Relaxed structures from a DFT study of the asymmetric 64° grain boundary (-1 -3 5)/(-2 0 1) in MnP-type NiSi

They can include metastable forms and reference structures, such as a clean host or a free molecule. Learned potentials proposed many of the starting structures, and made any amorphous part.

A form of the boundary (168 Ni and 168 Si atoms), relaxed in r2SCAN:
336
Lattice="10.0638 0 -0.0099 -0.0565 12.1828 -0.0029 -3.0905 4.0328 32.831" pbc="T T T"
Si 1.597 7.058 0.018
Si 1.264 0.353 0.107
Ni 3.893 6.833 0.128
Ni 4.826 9.332 0.233
Ni 2.532 10.689 0.536
Ni 3.496 0.998 0.6
Si 6.122 7.47 0.672
Si 5.782 0.771 0.78
Si 9.052 2.693 0.806
Ni 1.271 2.482 0.893
Si 8.641 8.171 0.945
Ni 2.202 4.967 0.975
Ni -0.1 6.319 1.337
Si 3.508 3.115 1.405
Ni 0.82 8.815 1.396
Si 3.119 8.598 1.512
Si 6.383 10.525 1.6
Si 6.051 3.81 1.679
Ni 8.667 10.302 1.739
Ni 9.672 0.606 1.804
Ni 7.376 1.956 2.117
Ni 8.273 4.445 2.174
Si 0.858 10.941 2.161
Si 0.514 4.238 2.315
Si 3.755 6.173 2.335
Ni 6.037 5.934 2.526
Si 3.383 11.672 2.462
Ni 6.958 8.421 2.591
Ni 4.678 9.8 2.881
Si 8.268 6.554 2.996
Ni 5.629 12.298 2.986
Si 1.168 1.851 3.122
Si 7.936 12.085 3.155
Ni 3.432 1.628 3.275
Ni 4.364 4.101 3.289
Si 0.709 7.291 3.256
Ni 2.051 5.475 3.63
Si 5.706 2.247 3.74
Ni 2.953 7.924 3.693
Si 5.235 7.701 3.894
Si 8.485 9.634 3.939
Si 8.275 2.945 4.04
Ni 0.726 9.422 4
Ni 1.679 11.898 4.034
Ni 9.625 1.08 4.532
Ni 0.443 3.577 4.515
Si 2.979 10.033 4.524
Si 2.783 3.441 4.754
Ni 8.208 5.07 4.829
Si 5.92 5.276 4.754
Si 5.527 10.798 4.827
Ni 9.089 7.538 4.904
Ni 6.806 8.847 5.246
Si 0.34 5.741 5.32
Si -0.045 11.09 5.414
Ni 7.749 11.41 5.379
Si 3.311 0.907 5.466
Ni 5.642 0.764 5.596
Si 2.92 6.42 5.587
Ni 6.558 3.206 5.657
Si 7.966 1.444 6.058
Ni 4.289 4.687 6.215
Ni 5.092 7.084 6.151
Si 0.697 8.719 6.193
Si 7.412 6.743 6.267
Ni 2.967 8.576 6.41
Ni 3.792 11.002 6.402
Si 0.609 2.255 6.519
Ni 1.5 12.255 6.505
Ni 1.635 4.373 6.568
Si 4.577 2.545 6.715
Si 5.157 9.229 6.881
Si 7.875 9.672 7.075
Ni 1.455 6.789 7.297
Ni 6.072 11.229 7.399
Ni 9.196 7.776 7.521
Si 7.709 3.768 7.606
Ni -0.161 10.546 7.71
Ni 2.668 1.869 7.829
Ni 6.395 1.834 7.884
Si 2.146 10.35 7.876
Ni 9.019 1.956 8.043
Si 5.518 5.681 8.036
Si 7.918 12.183 8.07
Si 4.346 12.557 8.115
Si -0.129 5.427 8.181
Ni 7.736 5.861 8.379
Si 2.581 5.05 8.462
Si 0.808 12.725 8.526
Ni 4.381 3.706 8.711
Si 4.275 7.823 8.705
Ni 0.869 3.466 8.811
Si 0.893 8.464 8.89
Ni 4.232 10.271 8.897
Si 7.582 8.069 9.056
Ni 7.643 10.328 9.262
Ni 2.717 12.281 9.828
Ni 5.975 12.292 9.812
Ni 2.512 6.824 9.949
Ni -0.851 12.274 9.932
Si 2.685 2.469 9.976
Si 6.065 2.507 9.99
Ni -0.713 6.835 10.107
Ni 5.981 6.806 10.101
Si -0.783 2.504 10.166
Si 4.285 5.309 10.398
Si 0.888 5.196 10.468
Si 7.664 5.227 10.553
Si 2.622 10.175 10.661
Si 5.868 10.21 10.712
Si -0.736 10.156 10.778
Ni 4.262 8.615 10.933
Ni 0.943 8.663 11.102
Ni 7.586 8.674 11.177
Si 0.947 12.968 11.221
Si 4.33 13.071 11.229
Si 7.56 13.053 11.295
Ni 1.014 3.141 11.416
Ni 4.32 3.231 11.35
Ni 7.628 3.218 11.491
Ni 2.628 5.103 12.113
Ni 5.938 5.129 12.149
Ni -0.721 5.076 12.193
Si 2.62 7.428 12.21
Si -0.746 7.432 12.291
Si 5.925 7.455 12.291
Ni 2.623 11.813 12.415
Ni -0.754 11.817 12.463
Ni 5.92 11.812 12.462
Si 4.259 10.225 12.727
Si 0.94 10.285 12.765
Si 7.618 10.302 12.819
Si -0.71 3.016 13.123
Si 2.666 3.04 13.088
Si 5.957 3.067 13.118
Ni 0.924 13.671 13.404
Ni 4.273 13.673 13.415
Ni 7.587 13.685 13.454
Si 0.959 5.839 13.558
Si 7.64 5.845 13.556
Si 4.269 5.862 13.558
Ni 0.953 8.191 13.659
Ni 4.253 8.191 13.684
Ni 7.633 8.202 13.688
Ni -0.748 10.135 14.482
Ni 2.605 10.123 14.466
Ni 5.927 10.123 14.481
Si -0.762 12.496 14.62
Si 2.599 12.471 14.587
Si 5.922 12.472 14.629
Ni -0.73 4.66 14.801
Ni 2.624 4.664 14.79
Ni 5.965 4.684 14.797
Si 0.96 3.123 15.121
Si 4.302 3.123 15.119
Si 7.641 3.142 15.16
Si -0.742 8.06 15.375
Si 2.605 8.058 15.393
Si 5.955 8.052 15.384
Ni 0.936 6.524 15.722
Ni 4.279 6.515 15.737
Ni 7.64 6.521 15.728
Si 0.926 10.868 15.868
Si 4.267 10.874 15.877
Si 7.622 10.858 15.87
Ni 0.935 13.223 15.994
Ni 4.245 13.226 16.016
Ni 7.603 13.224 16.007
Ni -0.719 2.984 16.822
Ni 2.639 2.982 16.813
Ni 5.949 2.985 16.835
Si -0.737 5.349 16.959
Si 2.617 5.334 16.952
Si 5.959 5.339 16.961
Ni -0.756 9.687 17.101
Ni 2.605 9.693 17.092
Ni 5.949 9.683 17.107
Si 4.279 8.149 17.435
Si 0.93 8.155 17.445
Si 7.627 8.147 17.453
Si -0.756 13.066 17.669
Si 2.582 13.085 17.71
Si 5.924 13.084 17.708
Ni 0.92 11.524 18.032
Ni 4.26 11.544 18.039
Ni 7.614 11.548 18.028
Si 0.963 3.736 18.2
Si 4.286 3.736 18.242
Si 7.646 3.711 18.209
Ni 0.958 6.085 18.348
Ni 7.632 6.073 18.347
Ni 4.279 6.085 18.363
Ni -0.748 8.006 19.141
Ni 2.631 8.017 19.145
Ni 5.931 8.016 19.17
Si 2.615 10.346 19.271
Si -0.756 10.362 19.273
Si 5.925 10.368 19.271
Ni -0.702 2.522 19.375
Ni 2.611 2.535 19.414
Ni 5.96 2.536 19.425
Si 0.928 13.14 19.711
Si 4.219 13.167 19.741
Si 7.595 13.192 19.706
Si -0.733 5.906 20.01
Si 5.944 5.923 20.063
Si 2.625 5.982 20.101
Ni 0.964 4.396 20.367
Ni 4.262 4.394 20.414
Ni 7.638 4.391 20.366
Si 0.959 8.753 20.537
Si 7.63 8.775 20.538
Si 4.265 8.779 20.618
Ni 7.606 11.132 20.636
Ni 0.946 11.079 20.68
Ni 4.257 11.105 20.716
Ni -0.744 12.99 21.338
Ni 5.87 13.067 21.413
Si -0.675 3.155 21.534
Ni 2.565 12.977 21.479
Si 2.554 3.137 21.599
Si 5.937 3.239 21.608
Ni -0.701 7.534 21.652
Ni 5.941 7.544 21.727
Ni 2.622 7.593 21.896
Si 1.017 5.998 22.117
Si 7.621 6.051 22.051
Si 4.262 6.033 22.168
Si -0.78 10.981 22.276
Si 2.599 10.898 22.431
Si 5.996 11.011 22.361
Ni 0.904 9.401 22.728
Ni 7.597 9.373 22.722
Si 7.668 13.704 22.662
Si 0.819 13.701 22.839
Ni 7.736 3.934 22.897
Ni 4.373 9.384 22.88
Si 4.2 13.739 22.853
Ni 0.91 3.915 23.017
Ni 4.167 3.927 23.001
Ni -0.759 5.88 23.567
Si -0.698 8.139 23.772
Ni 2.652 5.937 23.932
Si 5.992 7.744 23.939
Ni 6.015 12.742 24.018
Si 2.609 8.384 24.124
Ni 2.503 12.501 24.118
Si 6.077 3.482 24.303
Si 4.303 11.157 24.367
Ni -0.851 10.347 24.45
Si 7.014 10.78 24.648
Si 2.538 3.65 24.714
Si -1.034 4.024 24.759
Si 1.367 10.527 24.793
Ni -2.135 14.251 24.786
Ni 0.489 14.373 24.945
Si 4.738 5.857 24.953
Ni 4.217 14.339 25
Ni 7.045 5.662 25.119
Si -0.825 12.44 25.223
Ni -2.311 8.432 25.308
Ni 0.813 4.979 25.43
Ni 5.429 9.419 25.532
Si -0.991 6.535 25.754
Si 1.727 6.978 25.948
Si 2.307 13.663 26.114
Ni 5.385 3.953 26.324
Ni 5.249 11.835 26.261
Si 6.276 13.952 26.31
Ni 3.093 5.206 26.427
Ni 3.918 7.631 26.419
Si 6.188 7.489 26.636
Si -0.527 9.465 26.561
Ni 2.596 11.52 26.614
Ni 1.793 9.124 26.678
Si -1.082 14.764 26.771
Si 3.964 9.788 27.242
Ni 0.326 13.001 27.172
Ni 1.242 15.444 27.233
Si 6.929 5.117 27.415
Si 3.573 15.3 27.363
Ni -0.864 4.797 27.45
Si 6.544 10.466 27.509
Ni 0.079 7.36 27.583
Ni -2.205 8.669 27.925
Si 1.357 5.409 28.002
Ni -1.324 11.137 28
Si 0.964 10.932 28.074
Si 4.102 12.767 28.075
Si 3.905 6.174 28.305
Ni 6.441 12.63 28.314
Ni 7.323 15.128 28.287
Ni 5.205 4.309 28.795
Ni 6.159 6.786 28.829
Si -1.391 13.263 28.789
Si -1.6 6.573 28.89
Si 1.649 8.507 28.935
Ni 3.932 8.283 29.136
Si 1.179 13.96 29.089
Ni 4.833 10.732 29.199
Ni 2.521 12.106 29.539
Si 6.175 8.916 29.573
Ni 3.453 14.579 29.554
Si -1.052 4.123 29.674
Si 5.716 14.357 29.707
Ni 1.255 3.91 29.843
Si -1.383 9.654 29.833
Ni 2.206 6.408 29.948
Ni -0.073 7.787 30.238
Ni 0.848 10.274 30.302
Si 3.502 4.535 30.367
Si 3.13 10.035 30.494
Si 6.37 11.969 30.514
Si 6.026 5.267 30.668
Ni -1.388 11.763 30.655
Ni -0.492 14.251 30.712
Ni -2.787 15.601 31.025
Ni -1.782 5.906 31.09
Si 0.833 12.398 31.15
Si 0.501 5.683 31.229
Si 3.765 7.61 31.316
Ni 6.065 7.393 31.433
Si 3.377 13.092 31.424
Ni 6.984 9.888 31.491
Si -1.757 8.036 31.884
Ni 4.682 11.24 31.854
Ni 5.613 13.725 31.936
Si -2.168 13.514 32.023
Si 1.103 15.437 32.049
Si 0.763 8.738 32.157
Ni 3.389 15.209 32.229
Ni 4.353 5.519 32.293
Ni 2.059 6.876 32.596
Ni 2.992 9.375 32.701
Si 5.621 15.854 32.722
Si 5.288 9.15 32.811

A form of the boundary (168 Ni and 168 Si atoms), relaxed in r2SCAN:
336
Lattice="10.0638 0 -0.0056 -0.0565 12.1828 0.0035 -3.874 4.3342 32.8829" pbc="T T T"
Si 8.39 5.126 0.015
Si 1.264 0.354 0.119
Ni 3.884 6.84 0.137
Ni 4.822 9.321 0.246
Ni 2.527 10.677 0.51
Ni 3.493 1.009 0.58
Si 6.121 7.453 0.653
Si 5.775 0.775 0.776
Ni 1.289 2.482 0.95
Si 9.063 2.694 0.853
Si 8.639 8.156 0.902
Ni 2.202 4.986 1.009
Ni -0.1 6.315 1.32
Ni 0.81 8.804 1.343
Si 3.525 3.14 1.402
Si 3.105 8.601 1.531
Si 6.37 10.533 1.613
Si 6.062 3.814 1.679
Ni 8.647 10.291 1.668
Ni 9.675 0.6 1.808
Ni 7.362 1.96 2.139
Si 0.844 10.922 2.114
Ni 8.285 4.424 2.247
Si 3.766 6.178 2.347
Si 0.526 4.249 2.358
Si 3.375 11.672 2.423
Ni 6.048 5.931 2.52
Ni 6.961 8.411 2.562
Ni 4.68 9.794 2.892
Si 8.274 6.535 2.996
Ni 5.598 12.305 2.978
Si 7.933 12.089 3.128
Ni 3.399 1.642 3.205
Si 1.116 1.866 3.182
Si 0.727 7.273 3.226
Ni 4.377 4.109 3.308
Ni 2.077 5.484 3.685
Ni 2.977 7.928 3.738
Si 5.679 2.244 3.757
Si 5.266 7.702 3.894
Ni 0.735 9.399 3.909
Si 8.488 9.613 3.86
Ni 1.653 11.912 3.983
Si 8.237 2.873 4.122
Si 2.969 10.04 4.485
Ni -0.477 1.071 4.615
Ni 0.446 3.615 4.589
Si 2.752 3.476 4.776
Si 5.962 5.276 4.753
Ni 9.095 7.538 4.843
Si 5.492 10.804 4.831
Ni 8.272 4.997 4.958
Ni 6.804 8.916 5.245
Ni 7.767 11.329 5.254
Si 3.211 0.931 5.373
Si 0.43 5.77 5.391
Si 0.018 11.022 5.367
Ni 5.479 0.743 5.611
Si 2.926 6.477 5.641
Ni 6.456 3.166 5.7
Si 7.712 1.24 6.135
Ni 5.122 7.132 6.122
Si 0.709 8.684 6.102
Ni 4.284 4.748 6.151
Si 7.385 6.804 6.19
Ni 3.724 11.049 6.372
Ni 1.354 12.448 6.426
Si 0.495 2.435 6.546
Ni 3.033 8.599 6.541
Si 4.34 2.608 6.689
Si 5.224 9.385 6.947
Si 8.307 4.106 7.122
Si 7.879 9.876 7.155
Ni 1.389 6.841 7.284
Ni 9.122 11.796 7.311
Ni 9.06 7.879 7.4
Si 1.827 10.415 7.487
Ni 6.063 1.731 7.876
Ni 2.433 2.007 7.889
Ni 8.74 2.011 7.989
Si 4.048 12.59 8.033
Si 5.406 5.629 8.068
Si 2.278 5.049 8.308
Si -0.266 5.699 8.254
Ni 7.556 6.109 8.364
Si 7.267 12.124 8.543
Si 0.608 12.947 8.534
Ni 0.558 3.586 8.731
Ni 4.118 3.817 8.674
Si 3.838 8.023 8.703
Ni 6.303 10.052 8.821
Ni 7.002 3.807 8.91
Si 0.551 8.449 8.896
Ni 3.837 10.402 8.908
Si 7.512 8.232 9.011
Ni 0.559 10.687 9.286
Ni 5.432 12.357 9.877
Ni 2.414 12.462 9.899
Si 5.586 2.491 10.005
Si 2.32 2.64 10.014
Ni 2.117 6.928 9.971
Ni 5.591 7.024 10.012
Ni -1.084 12.496 9.973
Si 8.862 2.674 10.107
Ni -1.011 6.941 10.204
Si 3.932 5.47 10.33
Si 0.541 5.303 10.517
Si 7.282 5.414 10.539
Si 2.277 10.379 10.743
Si -1.16 10.386 10.803
Si 5.438 10.325 10.872
Ni 3.814 8.751 10.968
Ni 0.57 8.828 11.125
Ni 7.247 8.863 11.118
Si 7.203 13.131 11.267
Si 0.642 13.16 11.291
Si 3.917 13.241 11.349
Ni 0.596 3.305 11.435
Ni 3.963 3.4 11.37
Ni 7.194 3.329 11.46
Ni 2.277 5.262 12.111
Ni 5.564 5.291 12.136
Ni -1.123 5.236 12.219
Si 2.221 7.577 12.242
Si 5.551 7.612 12.242
Si -1.128 7.608 12.338
Ni -1.148 11.995 12.501
Ni 2.247 11.974 12.506
Ni 5.55 11.962 12.513
Si 3.875 10.387 12.822
Si 7.249 10.449 12.819
Si 0.542 10.45 12.816
Si -1.122 3.161 13.105
Si 2.288 3.204 13.096
Si 5.576 3.232 13.135
Ni 0.541 13.839 13.447
Ni 7.197 13.83 13.446
Ni 3.894 13.835 13.491
Si 0.588 5.997 13.568
Si 3.908 6.015 13.569
Si 7.242 6.009 13.567
Ni 3.888 8.335 13.705
Ni 0.565 8.357 13.7
Ni 7.232 8.356 13.699
Ni -1.153 10.293 14.518
Ni 2.209 10.287 14.52
Ni 5.566 10.28 14.526
Si -1.16 12.658 14.649
Si 2.205 12.641 14.66
Si 5.552 12.629 14.676
Ni -1.118 4.815 14.791
Ni 2.241 4.824 14.806
Ni 5.588 4.844 14.814
Si 0.571 3.287 15.135
Si 3.924 3.291 15.154
Si 7.259 3.285 15.151
Si -1.132 8.219 15.398
Si 2.224 8.214 15.416
Si 5.572 8.211 15.416
Ni 0.549 6.677 15.743
Ni 7.255 6.684 15.743
Ni 3.899 6.676 15.755
Si 0.524 11.033 15.901
Si 3.888 11.031 15.914
Si 7.245 11.03 15.926
Ni 0.523 13.391 16.031
Ni 3.873 13.386 16.053
Ni 7.228 13.385 16.051
Ni -1.113 3.141 16.829
Ni 2.242 3.14 16.826
Ni 5.592 3.136 16.849
Si -1.13 5.496 16.954
Si 2.226 5.496 16.966
Si 5.591 5.493 16.979
Ni -1.14 9.842 17.136
Ni 5.566 9.85 17.137
Ni 2.216 9.851 17.125
Si 0.542 8.316 17.463
Si 3.891 8.313 17.463
Si 7.247 8.308 17.482
Si -1.144 13.241 17.729
Si 2.191 13.235 17.725
Si 5.543 13.24 17.745
Ni 0.526 11.682 18.065
Ni 3.874 11.702 18.074
Ni 7.232 11.712 18.088
Si 0.562 3.897 18.204
Si 3.91 3.885 18.219
Si 7.275 3.868 18.231
Ni 0.549 6.246 18.354
Ni 3.906 6.24 18.359
Ni 7.268 6.233 18.362
Ni -1.117 8.171 19.181
Ni 2.227 8.192 19.175
Ni 5.55 8.17 19.179
Si -1.127 10.517 19.312
Si 2.207 10.512 19.31
Si 5.527 10.529 19.312
Ni -1.083 2.696 19.434
Ni 2.221 2.692 19.388
Ni 5.574 2.687 19.432
Si 0.538 13.294 19.745
Si 3.827 13.322 19.783
Si 7.237 13.366 19.774
Si -1.134 6.078 20.06
Si 2.24 6.14 20.057
Si 5.573 6.076 20.064
Ni 7.263 4.531 20.379
Ni 0.565 4.565 20.366
Ni 3.868 4.552 20.374
Si 7.242 8.918 20.541
Si 0.564 8.914 20.637
Si 3.894 8.95 20.637
Ni 0.551 11.235 20.744
Ni 7.238 11.291 20.661
Ni 3.838 11.264 20.768
Ni -1.079 13.198 21.419
Ni 5.519 13.221 21.444
Si 2.198 3.285 21.531
Ni 2.152 13.126 21.51
Si -1.089 3.396 21.613
Si 5.473 3.366 21.589
Ni -1.132 7.663 21.762
Ni 5.545 7.699 21.754
Ni 2.301 7.776 21.912
Si 0.677 6.202 22.008
Si 3.838 6.147 22.137
Si 7.275 6.14 22.076
Si -1.167 11.113 22.34
Si 5.573 11.223 22.362
Si 2.183 11.056 22.55
Ni 7.126 9.585 22.676
Si 7.316 13.852 22.767
Ni 7.198 4.03 22.906
Ni 0.524 9.502 22.868
Ni 3.998 9.599 22.908
Si 3.795 13.886 22.866
Si 0.529 14.035 22.874
Ni 3.701 4.064 22.981
Ni 0.683 4.169 23.003
Ni 5.556 5.84 23.593
Si -1.397 8.295 23.868
Ni 2.277 6.125 23.972
Si 5.564 8.077 23.983
Ni -0.887 12.719 23.97
Ni -0.188 6.475 24.059
Ni 5.557 12.94 24.148
Si 2.276 8.503 24.176
Ni 1.997 12.71 24.205
Si 5.507 3.579 24.346
Si -1.152 4.402 24.337
Ni -1.441 10.417 24.516
Si 6.381 10.827 24.626
Si 3.837 11.478 24.572
Si 2.067 3.937 24.847
Si 0.709 10.898 24.811
Ni -2.625 14.515 24.891
Ni 3.682 14.52 24.99
Ni 0.052 14.795 25.004
Si 4.288 6.111 25.393
Ni -2.946 8.647 25.479
Ni -3.008 4.73 25.569
Ni 4.726 9.685 25.595
Si -1.764 6.65 25.724
Si -2.192 12.42 25.758
Si 0.891 7.141 25.933
Si 1.775 13.918 26.191
Ni 3.082 7.928 26.339
Si 5.62 14.091 26.333
Ni 4.761 4.079 26.454
Ni 2.391 5.477 26.507
Si -1.27 9.723 26.69
Ni 1.831 11.779 26.729
Si -1.597 15.286 26.745
Si 5.406 7.842 26.778
Ni 0.993 9.394 26.757
Si 3.189 10.049 27.238
Ni -0.341 13.36 27.18
Ni 0.692 3.601 27.265
Si 6.097 5.504 27.512
Si 5.685 10.756 27.488
Si 2.904 15.596 27.507
Ni -1.653 5.197 27.625
Ni -0.689 7.611 27.634
Ni -2.158 11.529 27.921
Si 0.622 5.722 28.049
Ni -2.981 8.988 28.037
Si 0.153 11.25 28.127
Si 3.363 13.05 28.104
Ni 5.669 12.911 28.29
Ni 6.592 15.455 28.264
Si 3.146 6.486 28.395
Si -2.123 13.654 28.757
Ni 4.462 4.615 28.896
Si -2.373 6.913 29.02
Ni 5.38 7.127 28.97
Si 0.849 8.824 28.985
Ni 3.138 8.599 29.142
Si 0.436 14.282 29.122
Ni 4.038 11.042 29.194
Ni 1.737 12.418 29.572
Si 5.388 9.254 29.653
Si 4.998 14.661 29.698
Ni 2.716 14.885 29.674
Si -1.818 4.438 29.751
Ni 0.517 4.221 29.901
Si -2.159 9.991 29.884
Ni 1.435 6.733 29.987
Ni -0.846 8.116 30.318
Ni 0.067 10.596 30.36
Si 2.74 4.855 30.456
Si 2.349 10.348 30.533
Si 5.589 12.277 30.522
Ni -2.17 12.103 30.633
Ni -1.247 14.566 30.741
Si 5.271 5.605 30.766
Ni -3.56 15.927 31.071
Ni -2.532 6.235 31.212
Si 0.052 12.712 31.201
Si -0.255 5.993 31.266
Si 3.01 7.926 31.348
Ni 5.305 7.722 31.537
Si 2.59 13.386 31.478
Ni 6.215 10.212 31.559
Ni 3.912 11.541 31.87
Ni 4.826 14.044 31.93
Si -2.524 8.37 31.978
Si -2.948 13.832 32.027
Si 0.339 15.751 32.103
Si -0.006 9.073 32.227
Ni 2.622 15.517 32.299
Ni 3.587 5.849 32.37
Ni 1.293 7.205 32.634
Ni 2.231 9.687 32.742
Si 4.85 16.172 32.761
Si -2.276 11.401 32.865
